Relaxed structures from a DFT study of these cases:
- solid Sn(tBu)2(S2CNMe2)Cl; molecular crystal, 4 formula units per primitive cell, an ordered model of a disordered crystal
- gaseous Sn(tBu)2(S2CNMe2)Cl; 4 formula units per primitive cell, an ordered model of a disordered crystal

They can include metastable forms, forms that only their symmetry keeps from distorting, and reference structures, such as a clean host or a free molecule. Many lattices were held, and may come from another functional.

The crystal (SnC11H24NS2Cl), relaxed in rev-vdW-DF2 with the lattice free:
{"group": "P2_1/c", "cell": {"a": 8.297, "b": 15.65, "c": 13.09, "beta": 109.34}, "sites": [["C", "4e", 0.0524, 0.6777, 0.1591], ["C", "4e", 0.1622, 0.7424, 0.6948], ["C", "4e", 0.1861, 0.0106, 0.9457], ["C", "4e", 0.2197, 0.7087, 0.6027], ["C", "4e", 0.2329, 0.0003, 0.3646], ["C", "4e", 0.2344, 0.0789, 0.8781], ["C", "4e", 0.314, 0.7407, 0.297], ["C", "4e", 0.3283, 0.0794, 0.5372], ["C", "4e", 0.3299, 0.0401, 0.8078], ["C", "4e", 0.3399, 0.1496, 0.9507], ["C", "4e", 0.4352, 0.1173, 0.387], ["Cl", "4e", 0.1529, 0.2387, 0.673], ["H", "4e", 0.004, 0.6536, 0.2225], ["H", "4e", 0.0567, 0.1893, 0.4153], ["H", "4e", 0.1081, 0.5409, 0.3958], ["H", "4e", 0.111, 0.6936, 0.5293], ["H", "4e", 0.1168, 0.0376, 0.9969], ["H", "4e", 0.1304, 0.6268, 0.1396], ["H", "4e", 0.2304, 0.0411, 0.5552], ["H", "4e", 0.2527, 0.5085, 0.2516], ["H", "4e", 0.2728, 0.7175, 0.3641], ["H", "4e", 0.2744, 0.1779, 0.0036], ["H", "4e", 0.2946, 0.7409, 0.0794], ["H", "4e", 0.2991, 0.1474, 0.5438], ["H", "4e", 0.3021, 0.652, 0.6268], ["H", "4e", 0.3047, 0.5188, 0.5008], ["H", "4e", 0.3549, 0.1611, 0.3247], ["H", "4e", 0.3688, 0.0893, 0.7605], ["H", "4e", 0.3722, 0.2007, 0.9029], ["H", "4e", 0.3936, 0.7018, 0.8241], ["H", "4e", 0.3969, 0.6908, 0.2804], ["H", "4e", 0.4473, 0.0081, 0.86], ["H", "4e", 0.4548, 0.0655, 0.597], ["H", "4e", 0.4617, 0.1222, 0.0044], ["H", "4e", 0.4808, 0.6537, 0.0442], ["H", "4e", 0.4861, 0.5793, 0.1493], ["N", "4e", 0.3289, 0.0611, 0.4278], ["S", "4e", 0.113, 0.5691, 0.9153], ["S", "4e", 0.2287, 0.5121, 0.7339], ["Sn", "4e", 0.0011, 0.6413, 0.7329]]}

A free molecule (11 C, 1 Cl, 24 H, 1 N, 2 S and 1 Sn atoms), relaxed in rev-vdW-DF2:
40
pbc="F F F"
H -1.827 -4.037 0.489
H -3.16 -4.215 1.677
H -1.519 -3.731 2.216
H -4.231 -0.848 1.355
H -4.206 -2.078 2.654
H -4.729 -2.53 1.001
H 1.839 2.168 -2.631
H 0.134 2.529 -2.988
H 1.096 1.533 -4.119
H -0.638 -0.338 -4.015
H -1.131 -1.012 -2.44
H -1.624 0.643 -2.899
H 1.81 -0.827 -3.472
H 1.341 -1.512 -1.897
H 2.55 -0.197 -1.984
H 1.732 3.46 0.707
H 2.953 2.407 -0.059
H 3.137 2.881 1.646
H 1.618 1.905 3.442
H 0.316 0.771 2.998
H 0.191 2.495 2.549
H 3.346 0.421 2.25
H 3.093 -0.071 0.56
H 2.047 -0.731 1.846
Cl -0.82 3.224 -0.426
S -2.221 0.334 0.622
S -0.153 -1.794 0.471
C -1.757 -1.331 0.814
N -2.658 -2.239 1.23
C -2.267 -3.637 1.414
C -4.034 -1.901 1.58
C 0.909 1.751 -3.05
C -0.805 -0.091 -2.948
C 1.608 -0.576 -2.413
C 2.396 2.599 0.873
C 0.886 1.648 2.652
C 2.571 0.172 1.5
C 0.487 0.46 -2.349
C 1.629 1.364 1.348
Sn 0.09 0.932 -0.206

A free molecule (11 C, 1 Cl, 24 H, 1 N, 2 S and 1 Sn atoms), relaxed in rev-vdW-DF2:
40
pbc="F F F"
H -4.158 -1.607 2.507
H -4.587 -2.901 1.344
H -4.317 -1.23 0.767
H -1.639 -3.523 2.733
H -1.366 -4.012 1.042
H -2.967 -4.291 1.804
H 0.223 2.129 -3.273
H 1.338 1.075 -4.191
H 1.913 1.942 -2.746
H -0.273 -0.894 -3.974
H -0.855 -1.401 -2.367
H -1.412 0.142 -3.075
H 2.147 -1.126 -3.189
H 1.59 -1.644 -1.58
H 2.715 -0.264 -1.742
H 0.014 1.122 2.881
H -0.231 2.766 2.226
H 1.166 2.423 3.282
H 3.053 0.306 0.765
H 1.971 -0.312 2.042
H 3.117 1.005 2.399
H 2.728 3.347 1.492
H 1.357 3.671 0.394
H 2.73 2.67 -0.153
Cl -1.031 3.046 -0.923
S -2.279 0.202 0.405
S -0.039 -1.727 0.713
C -1.704 -1.381 0.836
N -2.581 -2.308 1.269
C -3.99 -1.991 1.486
C -2.11 -3.609 1.74
C 1.048 1.409 -3.176
C -0.546 -0.529 -2.965
C 1.839 -0.762 -2.19
C 0.528 2.009 2.476
C 2.434 0.596 1.629
C 2.082 2.906 0.708
C 0.653 0.188 -2.347
C 1.398 1.66 1.272
Sn 0.04 0.896 -0.323
